Relaxed structures: Pm-3m SrTl(110) on I4/mmm Sr2ZnN2(001)

2 cells of SrTl(110) on 3 of Sr2ZnN2(001), with [001] along [010]; the film is strained by +1.0% and −4.8% in the plane and +1.8% along its normal. The learned potential PET-MAD placed the film on the substrate, for up to three pairs of terminations. DFT then relaxed up to 6 Å on each side of the interface, with the rest of the substrate held and the rest of the film rigid, and the same atoms of each slab alone.

The interface (24 N, 34 Sr, 10 Tl and 12 Zn atoms), relaxed in r2SCAN+rVV10:
80
Lattice="3.8412 0 0 0 11.5236 0 0 0 51.2" pbc="T T F"
Sr 0.005 0.002 6.623
Sr 0.005 3.843 6.623
Sr 0.005 7.684 6.623
N 1.924 1.92 6.913
N 1.924 5.762 6.913
N 1.924 9.603 6.913
Zn 1.922 1.922 8.733
Zn 1.922 5.763 8.733
Zn 1.922 9.604 8.733
N 1.92 1.92 10.557
N 1.92 5.762 10.557
N 1.92 9.603 10.557
Sr 3.837 0 10.739
Sr 3.837 3.841 10.739
Sr 3.837 7.682 10.739
Sr 1.921 1.921 13.083
Sr 1.921 5.762 13.083
Sr 1.921 9.603 13.083
N 0 0 13.28
N 0 3.841 13.28
N 0 7.682 13.28
Zn 0 0 15.106
Zn 0 3.841 15.106
Zn 0 7.682 15.106
N 0 0 16.932
N 0 3.841 16.932
N 0 7.682 16.932
Sr 1.921 1.921 17.128
Sr 1.921 5.762 17.128
Sr 1.921 9.603 17.128
Sr 0 0 19.475
Sr 0 3.841 19.475
Sr 0 7.682 19.475
N 1.921 1.921 19.671
N 1.921 5.762 19.671
N 1.921 9.603 19.671
Zn 1.921 1.921 21.498
Zn 1.921 5.762 21.498
Zn 1.921 9.603 21.498
N 1.921 1.921 23.324
N 1.921 5.762 23.324
N 1.921 9.603 23.324
Sr 0 0 23.52
Sr 0 3.841 23.52
Sr 0 7.682 23.52
Sr 1.921 1.909 25.849
Sr 1.921 5.761 25.834
N 0 3.837 25.892
Sr 1.922 9.603 25.936
N 0.001 7.689 26.187
N 0.001 11.513 26.228
Zn 0.003 3.816 27.68
Zn 0.004 7.625 28.017
Zn 0.004 0.028 28.065
N 0.006 3.807 29.46
Sr 1.926 5.549 29.758
N 0.006 0.074 29.931
Sr 1.926 2.08 29.857
N 0.006 7.53 29.872
Sr 1.926 9.565 30.049
Sr 0.009 6.918 32.434
Sr 0.009 0.53 32.542
Tl 1.936 3.804 32.934
Tl 1.931 9.452 33.358
Tl 1.934 6.277 35.41
Tl 1.933 0.477 35.614
Sr 0.013 3.401 35.794
Sr 0.012 9.133 36.001
Sr 0.012 0.595 38.709
Tl 1.933 3.476 38.709
Sr 0.012 6.357 38.709
Tl 1.933 9.238 38.709
Sr 0.009 3.479 41.559
Sr 0.009 9.241 41.559
Tl 1.936 0.602 41.693
Tl 1.936 6.364 41.693
Tl 1.929 3.494 44.422
Tl 1.929 9.256 44.422
Sr 0.01 0.608 44.558
Sr 0.01 6.37 44.558

The strained slab of Pm-3m SrTl(110) alone (10 Sr and 10 Tl atoms), relaxed in r2SCAN+rVV10:
20
Lattice="3.8412 0 0 0 11.5236 0 0 0 25.6" pbc="T T F"
Sr 0.017 0.493 6.972
Sr 0.017 6.255 6.975
Tl 1.937 3.375 7.087
Tl 1.937 9.136 7.087
Tl 1.938 0.477 9.803
Tl 1.937 6.239 9.806
Sr 0.016 3.358 9.943
Sr 0.016 9.12 9.943
Sr 0.016 0.474 12.809
Tl 1.936 3.355 12.809
Sr 0.016 6.236 12.809
Tl 1.936 9.117 12.809
Sr 0.013 3.358 15.658
Sr 0.013 9.12 15.658
Tl 1.939 0.482 15.792
Tl 1.939 6.243 15.792
Tl 1.933 3.374 18.522
Tl 1.933 9.136 18.522
Sr 0.014 0.487 18.657
Sr 0.014 6.249 18.657
